Relaxed structures from a DFT study of the bcc W(001) / 8.3 N atoms per nm² / bcc W(001) junction

They can include metastable forms and reference structures, such as a clean host or a free molecule. Learned potentials proposed many of the starting structures, and made any amorphous part.

The stack (N5W83), relaxed in r2SCAN under constraints:
88
Lattice="7.0861 0 0 2.8344 8.5033 0 0 0 35" pbc="T T F"
W 4.96 0.709 6.5
W 0.709 2.126 6.5
W 3.543 3.543 6.5
W 6.377 4.96 6.5
W 2.126 6.377 6.5
W 4.96 7.795 6.5
W 0 0 8.084
W 2.834 1.417 8.084
W 5.669 2.834 8.084
W 1.417 4.252 8.084
W 4.252 5.669 8.084
W 7.086 7.086 8.084
W 4.96 0.709 9.669
W 0.709 2.126 9.669
W 3.543 3.543 9.669
W 6.377 4.96 9.669
W 2.126 6.377 9.669
W 4.96 7.795 9.669
W 7.086 7.086 11.206
W 7.085 0.01 11.253
W 2.832 1.427 11.262
W 5.669 2.834 11.258
W 1.419 4.242 11.262
W 4.253 5.659 11.253
W 4.969 0.74 12.813
W 6.369 4.929 12.813
W 2.148 6.365 12.798
W 4.938 7.807 12.798
W 7.794 2.132 12.872
W 3.544 3.537 12.872
W 7.086 7.086 14.164
W 0.015 0.002 14.466
W 2.825 1.432 14.472
W 5.669 2.834 14.507
W 1.427 4.237 14.472
W 4.237 5.667 14.466
W 4.934 0.622 15.95
W 6.404 5.047 15.95
W 9.118 6.396 15.931
W 5.054 7.776 15.931
W 7.797 2.146 16.166
W 3.541 3.523 16.166
N 7.086 7.086 16.205
W 5.669 2.835 17.815
W 0.05 0.115 17.864
N 4.972 0.716 17.884
W 2.829 1.426 17.901
W 1.423 4.243 17.901
N 6.366 4.953 17.884
W 4.201 5.554 17.864
N 2.253 6.445 17.879
N 4.833 7.727 17.879
W 7.801 2.152 19.536
W 3.537 3.517 19.536
W 4.973 0.732 19.813
W 6.365 4.937 19.813
W 2.124 6.353 19.833
W 4.962 7.819 19.833
W 0.014 0.007 21.248
W 2.826 1.437 21.235
W 5.669 2.835 21.231
W 1.426 4.232 21.235
W 4.238 5.662 21.248
W 7.086 7.086 21.305
W 7.794 2.125 22.833
W 3.544 3.544 22.833
W 4.952 0.715 22.883
W 6.386 4.955 22.883
W 2.128 6.376 22.885
W 4.959 7.797 22.885
W 0 0 24.428
W 2.835 1.418 24.428
W 5.669 2.835 24.428
W 1.417 4.252 24.428
W 4.252 5.669 24.428
W 7.086 7.086 24.428
W 4.96 0.709 26.013
W 0.709 2.126 26.013
W 3.543 3.543 26.013
W 6.378 4.961 26.013
W 2.126 6.378 26.013
W 4.96 7.795 26.013
W 0 0 27.597
W 2.835 1.418 27.597
W 5.669 2.835 27.597
W 1.417 4.252 27.597
W 4.252 5.669 27.597
W 7.086 7.086 27.597

The stack (N5W83), relaxed in r2SCAN under constraints:
88
Lattice="7.0861 0 0 2.8344 8.5033 0 0 0 35" pbc="T T F"
W 4.96 0.709 6.5
W 0.709 2.126 6.5
W 3.543 3.543 6.5
W 6.377 4.96 6.5
W 2.126 6.377 6.5
W 4.96 7.795 6.5
W 0 0 8.084
W 2.834 1.417 8.084
W 5.669 2.834 8.084
W 1.417 4.252 8.084
W 4.252 5.669 8.084
W 7.086 7.086 8.084
W 4.96 0.709 9.669
W 0.709 2.126 9.669
W 3.543 3.543 9.669
W 6.377 4.96 9.669
W 2.126 6.377 9.669
W 4.96 7.795 9.669
W 7.086 0.006 11.249
W 7.086 7.088 11.21
W 2.832 1.429 11.263
W 5.669 2.833 11.258
W 1.419 4.245 11.261
W 4.254 5.659 11.254
W 4.969 0.736 12.808
W 6.367 4.934 12.803
W 2.149 6.365 12.824
W 4.944 7.805 12.795
W 7.789 2.131 12.867
W 3.54 3.542 12.867
W 7.109 7.076 14.181
W 2.85 8.489 14.447
W 2.829 1.433 14.472
W 5.655 2.84 14.492
W 1.427 4.252 14.482
W 4.225 5.669 14.467
W 4.946 0.617 15.929
W 6.398 5.049 15.906
W 5.052 7.762 15.877
W 7.761 2.123 16.103
W 3.508 3.567 16.143
W 9.113 6.408 16.172
N 7.079 7.09 16.234
N 4.754 0.87 17.813
W 2.745 1.513 17.814
W 5.718 2.799 17.815
W 8.449 4.235 17.815
N 6.233 4.881 17.815
W 4.13 5.667 17.816
N 4.859 7.814 17.815
W 2.936 8.489 17.815
N 7.082 7.089 19.388
W 7.763 2.124 19.526
W 3.511 3.565 19.481
W 9.118 6.407 19.454
W 4.949 0.623 19.699
W 6.4 5.042 19.724
W 5.057 7.76 19.753
W 5.657 2.84 21.149
W 2.832 1.432 21.166
W 1.427 4.252 21.155
W 4.229 5.667 21.167
W 2.852 8.491 21.184
W 7.113 7.077 21.439
W 4.974 0.735 22.819
W 7.795 2.132 22.764
W 3.543 3.539 22.765
W 6.37 4.933 22.824
W 2.152 6.363 22.796
W 4.946 7.805 22.829
W 0.005 0 24.379
W 2.839 1.417 24.379
W 5.673 2.835 24.379
W 1.422 4.252 24.379
W 4.256 5.669 24.379
W 7.091 7.086 24.379
W 4.965 0.709 25.964
W 0.713 2.126 25.964
W 3.548 3.543 25.964
W 6.382 4.96 25.964
W 2.13 6.378 25.964
W 4.965 7.795 25.964
W 0.005 0 27.548
W 2.839 1.417 27.548
W 5.673 2.835 27.548
W 1.422 4.252 27.548
W 4.256 5.669 27.548
W 7.091 7.086 27.548

The stack (N5W83), relaxed in r2SCAN under constraints:
88
Lattice="7.0861 0 0 2.8344 8.5033 0 0 0 35" pbc="T T F"
W 4.96 0.709 6.5
W 0.709 2.126 6.5
W 3.543 3.543 6.5
W 6.377 4.96 6.5
W 2.126 6.377 6.5
W 4.96 7.795 6.5
W 0 0 8.084
W 2.834 1.417 8.084
W 5.669 2.834 8.084
W 1.417 4.252 8.084
W 4.252 5.669 8.084
W 7.086 7.086 8.084
W 4.96 0.709 9.669
W 0.709 2.126 9.669
W 3.543 3.543 9.669
W 6.377 4.96 9.669
W 2.126 6.377 9.669
W 4.96 7.795 9.669
W 7.086 7.086 11.241
W 7.087 0.007 11.255
W 2.835 1.422 11.257
W 5.669 2.834 11.262
W 1.416 4.246 11.257
W 4.251 5.662 11.254
W 4.958 0.717 12.803
W 6.379 4.952 12.803
W 2.13 6.374 12.794
W 4.956 7.798 12.794
W 0.71 2.128 12.857
W 3.541 3.54 12.857
W 0.017 0.02 14.435
W 2.829 1.429 14.438
W 1.422 4.239 14.438
W 4.234 5.648 14.435
W 7.086 7.086 14.367
W 5.669 2.834 14.476
W 4.976 0.716 15.872
W 6.361 4.952 15.872
W 9.202 6.368 15.854
W 4.969 7.803 15.854
W 0.756 2.164 16.168
W 3.495 3.504 16.169
W 0.046 0.101 17.826
N 5.065 0.635 17.832
W 2.979 1.052 17.829
N 2.126 2.834 17.828
W 5.669 2.834 17.828
W 8.358 4.615 17.829
N 6.272 5.033 17.832
W 4.205 5.567 17.826
N 2.252 6.529 17.831
N 4.834 7.642 17.831
W 0.757 2.168 19.483
W 3.494 3.5 19.483
W 4.981 0.715 19.791
W 6.356 4.953 19.791
W 9.202 6.365 19.81
W 4.969 7.806 19.81
W 0.017 0.018 21.227
W 2.83 1.429 21.224
W 5.668 2.834 21.188
W 1.42 4.239 21.224
W 4.234 5.65 21.227
W 7.086 7.086 21.293
W 0.71 2.126 22.804
W 3.54 3.542 22.804
W 4.959 0.719 22.858
W 6.378 4.948 22.858
W 2.13 6.374 22.866
W 4.955 7.797 22.866
W -0.001 -0.001 24.404
W 2.834 1.416 24.404
W 5.668 2.834 24.404
W 1.417 4.251 24.404
W 4.251 5.668 24.404
W 7.085 7.085 24.404
W 4.96 0.708 25.988
W 0.708 2.125 25.988
W 3.542 3.542 25.988
W 6.377 4.959 25.988
W 2.125 6.377 25.988
W 4.96 7.794 25.988
W -0.001 -0.001 27.573
W 2.834 1.416 27.573
W 5.668 2.834 27.573
W 1.417 4.251 27.573
W 4.251 5.668 27.573
W 7.085 7.085 27.573

The stack (N5W83), relaxed in r2SCAN under constraints:
88
Lattice="7.0861 0 0 2.8344 8.5033 0 0 0 35" pbc="T T F"
W 4.96 0.709 6.5
W 0.709 2.126 6.5
W 3.543 3.543 6.5
W 6.377 4.96 6.5
W 2.126 6.377 6.5
W 4.96 7.795 6.5
W 0 0 8.084
W 2.834 1.417 8.084
W 5.669 2.834 8.084
W 1.417 4.252 8.084
W 4.252 5.669 8.084
W 7.086 7.086 8.084
W 4.96 0.709 9.669
W 0.709 2.126 9.669
W 3.543 3.543 9.669
W 6.377 4.96 9.669
W 2.126 6.377 9.669
W 4.96 7.795 9.669
W 2.836 1.421 11.216
W 0.002 0.001 11.256
W 5.666 2.841 11.262
W 1.417 4.252 11.263
W 4.252 5.667 11.261
W 7.087 7.081 11.251
W 4.967 0.705 12.797
W 7.776 2.132 12.848
W 3.55 3.563 12.843
W 6.386 4.956 12.825
W 2.128 6.373 12.824
W 4.949 7.78 12.801
W 2.831 1.434 14.226
W 7.081 7.087 14.413
W 7.079 0.015 14.472
W 5.674 2.835 14.492
W 1.427 4.234 14.48
W 4.245 5.664 14.499
W 4.936 0.739 15.931
W 6.376 4.931 15.927
W 2.129 6.355 15.922
W 4.943 7.865 15.93
N 2.849 1.398 16.248
W 0.77 2.122 16.233
W 3.516 3.476 16.179
W 7.017 0.123 17.892
N 4.974 0.715 17.899
W 5.704 2.861 17.901
W 8.462 4.296 17.902
N 6.36 5.015 17.887
W 4.221 5.564 17.859
N 2.188 6.43 17.887
N 4.776 7.66 17.882
W 2.801 1.433 18.263
W 7.772 2.161 19.624
W 3.51 3.539 19.62
W 6.335 4.976 19.846
W 4.936 0.747 19.866
W 9.19 6.377 19.855
W 4.918 7.841 19.852
W 7.06 0.035 21.306
W 5.636 2.869 21.292
W 8.476 4.269 21.286
W 4.21 5.693 21.302
W 2.794 1.46 21.365
W 7.054 7.111 21.353
W 4.922 0.74 22.944
W 7.758 2.155 22.897
W 3.513 3.577 22.895
W 6.352 4.984 22.94
W 9.182 6.403 22.941
W 4.922 7.821 22.939
W 7.052 0.029 24.492
W 2.801 1.446 24.492
W 5.635 2.863 24.492
W 8.47 4.281 24.492
W 4.218 5.698 24.492
W 7.052 7.115 24.492
W 4.927 0.738 26.077
W 7.761 2.155 26.077
W 3.509 3.572 26.077
W 6.344 4.989 26.077
W 9.178 6.406 26.077
W 4.927 7.824 26.077
W 7.052 0.029 27.661
W 2.801 1.446 27.661
W 5.635 2.863 27.661
W 8.47 4.281 27.661
W 4.218 5.698 27.661
W 7.052 7.115 27.661

The stack (N5W84), relaxed in r2SCAN under constraints:
89
Lattice="7.0861 0 0 2.8344 8.5033 0 0 0 35" pbc="T T F"
W 4.96 0.709 6.5
W 0.709 2.126 6.5
W 3.543 3.543 6.5
W 6.377 4.96 6.5
W 2.126 6.377 6.5
W 4.96 7.795 6.5
W 0 0 8.084
W 2.834 1.417 8.084
W 5.669 2.834 8.084
W 1.417 4.252 8.084
W 4.252 5.669 8.084
W 7.086 7.086 8.084
W 4.96 0.709 9.669
W 0.709 2.126 9.669
W 3.543 3.543 9.669
W 6.377 4.96 9.669
W 2.126 6.377 9.669
W 4.96 7.795 9.669
W 7.082 0.011 11.228
W 4.253 5.664 11.22
W 7.084 7.093 11.217
W 2.83 1.426 11.263
W 5.664 2.829 11.27
W 1.421 4.241 11.26
W 6.387 4.942 12.79
W 2.13 6.37 12.79
W 4.952 7.815 12.83
W 4.942 0.725 12.869
W 7.792 2.13 12.873
W 3.546 3.523 12.872
W 7.088 0.025 14.296
W 4.256 5.662 14.275
W 7.069 7.091 14.261
W 1.409 4.214 14.484
W 2.822 1.456 14.575
W 5.653 2.837 14.56
W 6.454 4.927 15.899
W 9.137 6.301 15.908
W 4.882 0.781 16.295
W 7.751 2.092 16.281
W 3.485 3.624 16.258
N 4.069 5.835 16.278
N 7.053 7.206 16.282
W 5.05 7.926 16.275
N 9.86 8.491 16.282
N 6.258 5.042 17.914
W 2.795 1.505 17.987
W 5.637 2.959 17.956
W 8.452 4.316 17.994
N 9.112 6.402 17.96
W 7.047 0.049 18.268
W 4.189 5.71 18.288
W 7.028 7.149 18.313
W 4.897 0.792 19.684
W 7.742 2.191 19.661
W 3.482 3.586 19.694
W 4.913 7.873 19.761
W 6.323 5.019 19.949
W 9.18 6.43 19.983
W 2.777 1.496 21.329
W 5.616 2.885 21.344
W 7.037 0.091 21.395
W 8.464 4.293 21.374
W 4.207 5.728 21.428
W 7.029 7.173 21.426
W 4.909 0.786 22.947
W 7.745 2.192 22.946
W 3.493 3.597 22.95
W 6.33 5.017 22.995
W 9.157 6.445 23.002
W 4.908 7.873 22.959
W 7.035 0.066 24.546
W 2.783 1.484 24.546
W 5.618 2.901 24.546
W 8.452 4.318 24.546
W 4.2 5.735 24.546
W 7.035 7.153 24.546
W 4.909 0.775 26.13
W 7.743 2.192 26.13
W 3.492 3.609 26.13
W 6.326 5.027 26.13
W 9.161 6.444 26.13
W 4.909 7.861 26.13
W 7.035 0.066 27.715
W 2.783 1.484 27.715
W 5.618 2.901 27.715
W 8.452 4.318 27.715
W 4.2 5.735 27.715
W 7.035 7.153 27.715

The stack (N5W84), relaxed in r2SCAN under constraints:
89
Lattice="7.0861 0 0 2.8344 8.5033 0 0 0 35" pbc="T T F"
W 4.96 0.709 6.5
W 0.709 2.126 6.5
W 3.543 3.543 6.5
W 6.377 4.96 6.5
W 2.126 6.377 6.5
W 4.96 7.795 6.5
W 0 0 8.084
W 2.834 1.417 8.084
W 5.669 2.834 8.084
W 1.417 4.252 8.084
W 4.252 5.669 8.084
W 7.086 7.086 8.084
W 4.96 0.709 9.669
W 0.709 2.126 9.669
W 3.543 3.543 9.669
W 6.377 4.96 9.669
W 2.126 6.377 9.669
W 4.96 7.795 9.669
W 5.669 2.834 11.223
W 2.834 1.413 11.252
W 8.497 4.259 11.254
W 4.252 5.674 11.262
W 7.084 7.087 11.259
W 2.837 8.497 11.259
W 4.958 0.692 12.815
W 0.72 2.117 12.802
W 3.525 3.553 12.798
W 6.38 4.98 12.838
W 9.211 6.38 12.827
W 4.964 7.788 12.861
W 5.662 2.848 14.243
W 2.831 1.41 14.443
W 2.84 8.498 14.448
W 8.5 4.249 14.451
W 4.264 5.676 14.476
W 7.078 7.08 14.501
W 7.767 2.132 15.915
W 3.59 3.514 15.899
W 2.125 6.369 15.906
W 4.973 0.752 15.971
W 5.01 7.785 16.146
W 6.359 4.91 16.184
N 5.729 2.798 16.295
N 5.297 0.461 17.911
W 2.78 1.395 17.886
N 0.847 2.089 17.895
N 3.319 3.627 17.896
W 4.242 5.725 17.898
N 2.133 6.345 17.907
W 7.038 7.139 17.888
W 3.047 8.426 17.888
W 8.313 4.37 17.977
W 5.348 3.039 18.292
W 6.297 5.034 19.655
W 4.951 7.828 19.661
W 4.862 0.777 19.839
W 7.699 2.189 19.871
W 3.431 3.616 19.939
W 9.147 6.428 19.905
W 7.006 0.07 21.344
W 4.178 5.753 21.339
W 6.998 7.158 21.331
W 2.728 1.478 21.35
W 5.574 2.914 21.403
W 8.388 4.328 21.369
W 6.288 5.037 22.935
W 4.873 7.865 22.935
W 4.873 0.773 22.957
W 7.7 2.191 22.974
W 3.447 3.614 22.976
W 9.122 6.451 22.97
W 6.993 0.073 24.526
W 2.742 1.49 24.526
W 5.576 2.907 24.526
W 8.411 4.325 24.526
W 4.159 5.742 24.526
W 6.993 7.159 24.526
W 4.867 0.781 26.11
W 7.702 2.199 26.11
W 3.45 3.616 26.11
W 6.285 5.033 26.11
W 9.119 6.45 26.11
W 4.867 7.868 26.11
W 6.993 0.073 27.695
W 2.742 1.49 27.695
W 5.576 2.907 27.695
W 8.411 4.325 27.695
W 4.159 5.742 27.695
W 6.993 7.159 27.695

The stack (N5W83), relaxed in r2SCAN under constraints:
88
Lattice="7.0861 0 0 2.8344 8.5033 0 0 0 35" pbc="T T F"
W 4.96 0.709 6.5
W 0.709 2.126 6.5
W 3.543 3.543 6.5
W 6.377 4.96 6.5
W 2.126 6.377 6.5
W 4.96 7.795 6.5
W 0 0 8.084
W 2.834 1.417 8.084
W 5.669 2.834 8.084
W 1.417 4.252 8.084
W 4.252 5.669 8.084
W 7.086 7.086 8.084
W 4.96 0.709 9.669
W 0.709 2.126 9.669
W 3.543 3.543 9.669
W 6.377 4.96 9.669
W 2.126 6.377 9.669
W 4.96 7.795 9.669
W 7.087 7.087 11.206
W 7.086 0.008 11.25
W 2.832 1.427 11.263
W 5.669 2.835 11.261
W 1.419 4.245 11.263
W 4.253 5.658 11.254
W 4.974 0.737 12.804
W 6.363 4.932 12.805
W 2.149 6.367 12.821
W 4.941 7.801 12.79
W 7.794 2.131 12.874
W 3.539 3.541 12.872
W 7.105 7.079 14.17
W 2.835 1.432 14.445
W 0.025 0.003 14.452
W 5.666 2.837 14.505
W 1.42 4.26 14.47
W 4.214 5.656 14.468
W 4.958 0.624 15.908
W 6.368 5.039 15.901
W 5.048 7.762 15.884
W 0.738 2.136 16.136
W 3.478 3.529 16.184
W 9.103 6.396 16.154
N 7.08 7.09 16.206
W 0.068 0.01 17.848
N 5.029 0.732 17.84
W 5.718 2.811 17.782
N 2.176 2.856 17.842
N 6.157 4.96 17.846
W 2.942 1.074 17.893
W 8.248 4.541 17.881
W 4.122 5.707 17.853
N 4.87 7.675 17.853
W 0.742 2.152 19.504
W 3.484 3.522 19.464
W 9.184 6.391 19.565
W 5.001 0.71 19.774
W 6.33 4.964 19.793
W 4.968 7.787 19.825
W 0.02 0.017 21.205
W 2.833 1.437 21.198
W 5.666 2.837 21.167
W 8.495 4.261 21.172
W 4.202 5.655 21.187
W 7.097 7.086 21.256
W 4.957 0.722 22.826
W 7.794 2.136 22.768
W 3.531 3.548 22.769
W 6.368 4.959 22.829
W 9.208 6.379 22.797
W 4.951 7.799 22.836
W 7.083 0.005 24.369
W 2.831 1.422 24.369
W 5.665 2.84 24.369
W 8.5 4.257 24.369
W 4.248 5.674 24.369
W 7.083 7.091 24.369
W 4.957 0.714 25.954
W 7.791 2.131 25.954
W 3.54 3.548 25.954
W 6.374 4.965 25.954
W 9.209 6.383 25.954
W 4.957 7.8 25.954
W 7.083 0.005 27.538
W 2.831 1.422 27.538
W 5.665 2.84 27.538
W 8.5 4.257 27.538
W 4.248 5.674 27.538
W 7.083 7.091 27.538

The stack (N5W84), relaxed in r2SCAN under constraints:
89
Lattice="7.0861 0 0 2.8344 8.5033 0 0 0 35" pbc="T T F"
W 4.96 0.709 6.5
W 0.709 2.126 6.5
W 3.543 3.543 6.5
W 6.377 4.96 6.5
W 2.126 6.377 6.5
W 4.96 7.795 6.5
W 0 0 8.084
W 2.834 1.417 8.084
W 5.669 2.834 8.084
W 1.417 4.252 8.084
W 4.252 5.669 8.084
W 7.086 7.086 8.084
W 4.96 0.709 9.669
W 0.709 2.126 9.669
W 3.543 3.543 9.669
W 6.377 4.96 9.669
W 2.126 6.377 9.669
W 4.96 7.795 9.669
W 1.419 4.252 11.222
W 2.835 8.501 11.222
W 2.835 1.414 11.26
W 5.666 2.835 11.258
W 4.25 5.669 11.265
W 7.085 7.083 11.26
W 4.953 0.705 12.815
W 7.792 2.129 12.799
W 6.362 4.962 12.822
W 2.129 6.381 12.819
W 3.551 3.541 12.856
W 4.973 7.783 12.864
W 8.505 4.271 14.266
W 2.846 8.497 14.275
W 2.839 1.401 14.473
W 5.654 2.827 14.466
W 4.239 5.665 14.527
W 7.081 7.075 14.473
W 4.957 0.666 15.926
W 6.388 4.949 15.941
W 0.748 2.113 15.993
W 3.457 3.542 16.155
W 4.916 7.788 16.208
N 8.423 4.116 16.273
W 2.149 6.399 16.282
N 9.852 8.391 16.285
N 4.882 0.718 17.924
W 2.941 1.371 17.937
W 5.444 2.88 17.916
N 6.336 4.879 17.933
W 7.022 7.092 17.948
N 7.426 2.149 17.958
W 4.318 5.617 17.956
W 1.538 4.213 18.287
W 3.005 8.486 18.291
W 2.188 6.355 19.711
W 5.025 7.767 19.714
W 3.582 3.521 19.75
W 5.025 0.668 19.924
W 0.801 2.107 19.926
W 6.445 4.942 19.924
W 4.31 5.652 21.342
W 2.914 1.386 21.381
W 5.739 2.81 21.392
W 1.495 4.242 21.422
W 7.164 7.06 21.381
W 2.915 8.469 21.41
W 5.038 0.68 22.999
W 0.78 2.1 22.993
W 3.616 3.522 22.968
W 6.448 4.937 22.997
W 2.199 6.354 22.963
W 5.036 7.765 22.959
W 2.908 1.393 24.554
W 5.742 2.81 24.554
W 1.491 4.227 24.554
W 4.325 5.645 24.554
W 7.16 7.062 24.554
W 2.908 8.479 24.554
W 5.034 0.684 26.139
W 0.782 2.102 26.139
W 3.617 3.519 26.139
W 6.451 4.936 26.139
W 2.199 6.353 26.139
W 5.034 7.771 26.139
W 2.908 1.393 27.723
W 5.742 2.81 27.723
W 1.491 4.227 27.723
W 4.325 5.645 27.723
W 7.16 7.062 27.723
W 2.908 8.479 27.723

The stack (N5W84), relaxed in r2SCAN under constraints:
89
Lattice="7.0861 0 0 2.8344 8.5033 0 0 0 35" pbc="T T F"
W 4.96 0.709 6.5
W 0.709 2.126 6.5
W 3.543 3.543 6.5
W 6.377 4.96 6.5
W 2.126 6.377 6.5
W 4.96 7.795 6.5
W 0 0 8.084
W 2.834 1.417 8.084
W 5.669 2.834 8.084
W 1.417 4.252 8.084
W 4.252 5.669 8.084
W 7.086 7.086 8.084
W 4.96 0.709 9.669
W 0.709 2.126 9.669
W 3.543 3.543 9.669
W 6.377 4.96 9.669
W 2.126 6.377 9.669
W 4.96 7.795 9.669
W 7.081 0.002 11.229
W 2.829 1.425 11.226
W 1.423 4.244 11.226
W 4.257 5.667 11.229
W 7.086 7.086 11.215
W 5.669 2.834 11.267
W 4.953 0.726 12.849
W 6.385 4.943 12.849
W 2.135 6.362 12.815
W 4.951 7.81 12.815
W 7.776 2.134 12.856
W 3.562 3.534 12.856
W 7.086 7.086 14.248
W 7.071 0.018 14.334
W 2.824 1.435 14.326
W 1.427 4.234 14.326
W 4.267 5.65 14.334
W 5.669 2.834 14.65
N 0.483 0.036 16.281
W 4.892 0.776 16.28
N 2.84 0.957 16.281
W 0.774 2.089 16.28
W 3.478 3.58 16.28
N 8.498 4.712 16.281
W 6.446 4.893 16.28
N 3.769 5.632 16.281
W 9.123 6.728 16.286
N 7.086 7.086 16.28
W 5.049 7.445 16.285
W 5.669 2.834 17.921
W 7.074 0.016 18.232
W 2.822 1.432 18.236
W 1.43 4.237 18.236
W 4.264 5.653 18.232
W 7.086 7.086 18.308
W 4.955 0.725 19.708
W 7.776 2.136 19.701
W 3.562 3.533 19.701
W 6.383 4.944 19.708
W 2.135 6.362 19.744
W 4.951 7.811 19.744
W 7.081 0.002 21.333
W 2.829 1.424 21.333
W 5.669 2.835 21.294
W 1.423 4.245 21.333
W 4.257 5.667 21.333
W 7.086 7.086 21.347
W 4.96 0.715 22.892
W 0.709 2.126 22.89
W 3.543 3.543 22.89
W 6.378 4.955 22.892
W 2.126 6.379 22.899
W 4.96 7.794 22.899
W 0 0 24.478
W 2.835 1.418 24.478
W 5.669 2.835 24.478
W 1.417 4.252 24.478
W 4.252 5.669 24.478
W 7.086 7.087 24.478
W 4.96 0.709 26.063
W 0.709 2.126 26.063
W 3.543 3.543 26.063
W 6.378 4.961 26.063
W 2.126 6.378 26.063
W 4.96 7.795 26.063
W 0 0 27.647
W 2.835 1.418 27.647
W 5.669 2.835 27.647
W 1.417 4.252 27.647
W 4.252 5.669 27.647
W 7.086 7.087 27.647

The stack (N5W84), relaxed in r2SCAN under constraints:
89
Lattice="7.0861 0 0 2.8344 8.5033 0 0 0 35" pbc="T T F"
W 4.96 0.709 6.5
W 0.709 2.126 6.5
W 3.543 3.543 6.5
W 6.377 4.96 6.5
W 2.126 6.377 6.5
W 4.96 7.795 6.5
W 0 0 8.084
W 2.834 1.417 8.084
W 5.669 2.834 8.084
W 1.417 4.252 8.084
W 4.252 5.669 8.084
W 7.086 7.086 8.084
W 4.96 0.709 9.669
W 0.709 2.126 9.669
W 3.543 3.543 9.669
W 6.377 4.96 9.669
W 2.126 6.377 9.669
W 4.96 7.795 9.669
W 8.501 4.25 11.21
W 0.003 0.003 11.26
W 2.834 1.411 11.261
W 5.67 2.823 11.256
W 4.251 5.677 11.253
W 7.086 7.097 11.262
W 0.709 2.099 12.845
W 3.558 3.533 12.793
W 6.362 4.966 12.783
W 9.213 6.401 12.797
W 4.965 0.707 12.874
W 4.955 7.808 12.87
W 8.497 4.247 14.197
W 4.267 5.684 14.442
W 7.076 -0.001 14.505
W 2.844 1.407 14.458
W 5.682 2.821 14.471
W 7.072 7.097 14.464
W 3.518 3.535 15.879
W 6.4 4.948 15.853
W 2.123 6.336 15.893
W 4.975 0.705 16.181
W 0.749 2.144 16.214
N 1.454 4.198 16.221
W 4.957 7.859 16.197
N 1.375 0.753 17.751
W 3.096 1.647 17.944
W 5.726 2.884 17.882
N 3.663 3.688 17.898
N 6.436 4.948 17.873
W 4.366 5.727 17.897
N 2.254 6.143 17.891
W 6.928 7.06 17.879
W 9.665 8.222 17.88
W 8.394 4.167 18.256
W 4.961 0.68 19.595
W 0.692 2.025 19.608
W 4.966 7.795 19.596
W 3.536 3.528 19.903
W 6.365 4.936 19.895
W 2.115 6.342 19.884
W 2.83 1.377 21.271
W 5.679 2.788 21.287
W 4.235 5.673 21.324
W 7.051 7.078 21.288
W 9.906 8.481 21.277
W 8.484 4.204 21.369
W 4.949 0.68 22.873
W 0.702 2.082 22.879
W 3.533 3.508 22.935
W 6.365 4.933 22.929
W 9.2 6.36 22.925
W 4.944 7.78 22.881
W 2.821 1.391 24.471
W 5.655 2.808 24.471
W 8.49 4.225 24.471
W 4.238 5.642 24.471
W 7.072 7.06 24.471
W 9.907 8.477 24.471
W 4.947 0.682 26.056
W 7.781 2.099 26.056
W 3.529 3.517 26.056
W 6.364 4.934 26.056
W 9.198 6.351 26.056
W 4.947 7.768 26.056
W 2.821 1.391 27.64
W 5.655 2.808 27.64
W 8.49 4.225 27.64
W 4.238 5.642 27.64
W 7.072 7.06 27.64
W 9.907 8.477 27.64

The stack (N5W84), relaxed in r2SCAN under constraints:
89
Lattice="7.0861 0 0 2.8344 8.5033 0 0 0 35" pbc="T T F"
W 4.96 0.709 6.5
W 0.709 2.126 6.5
W 3.543 3.543 6.5
W 6.377 4.96 6.5
W 2.126 6.377 6.5
W 4.96 7.795 6.5
W 0 0 8.084
W 2.834 1.417 8.084
W 5.669 2.834 8.084
W 1.417 4.252 8.084
W 4.252 5.669 8.084
W 7.086 7.086 8.084
W 4.96 0.709 9.669
W 0.709 2.126 9.669
W 3.543 3.543 9.669
W 6.377 4.96 9.669
W 2.126 6.377 9.669
W 4.96 7.795 9.669
W 4.251 5.673 11.233
W 2.847 1.409 11.263
W 5.652 2.831 11.259
W 1.422 4.263 11.252
W 7.086 7.095 11.277
W 9.914 8.491 11.257
W 0.712 2.118 12.655
W 3.552 3.524 12.835
W 6.394 4.958 12.819
W 9.19 6.387 12.845
W 4.954 0.711 12.908
W 4.964 7.81 12.859
W 4.251 5.674 14.253
W 0.012 0.037 14.515
W 5.702 2.806 14.512
W 8.481 4.226 14.505
W 7.083 7.122 14.524
W 2.808 1.426 14.605
N 0.751 2.108 14.64
W 6.31 5.028 15.94
W 3.624 3.554 15.989
W 2.157 6.424 15.961
W 4.95 0.712 16.324
N 4.229 5.723 16.284
W 4.964 7.756 16.303
W 7.763 2.039 16.617
W 2.864 1.435 18.009
W 5.678 2.816 18.034
N 3.433 3.669 17.969
N 6.372 4.992 17.953
N 2.096 6.191 17.97
W 7.143 7.092 17.961
W 8.382 4.139 18.078
W 2.838 8.456 18.067
W 4.323 5.737 18.331
W 4.97 0.703 19.659
W 0.703 2.093 19.741
W 4.989 7.833 19.695
W 3.544 3.524 19.949
W 6.371 4.958 19.97
W 2.144 6.378 19.965
W 0.005 0.006 21.364
W 2.839 1.397 21.36
W 5.686 2.806 21.379
W 1.427 4.23 21.406
W 7.084 7.1 21.369
W 4.257 5.677 21.453
W 4.966 0.702 22.959
W 0.718 2.11 22.972
W 3.55 3.527 23.002
W 6.385 4.953 23.01
W 2.129 6.38 23.013
W 4.967 7.8 22.965
W 2.842 1.411 24.558
W 5.676 2.828 24.558
W 1.425 4.245 24.558
W 4.259 5.662 24.558
W 7.093 7.08 24.558
W 2.842 8.497 24.558
W 4.968 0.702 26.142
W 0.716 2.119 26.142
W 3.55 3.537 26.142
W 6.385 4.954 26.142
W 2.133 6.371 26.142
W 4.968 7.788 26.142
W 2.842 1.411 27.727
W 5.676 2.828 27.727
W 1.425 4.245 27.727
W 4.259 5.662 27.727
W 7.093 7.08 27.727
W 2.842 8.497 27.727
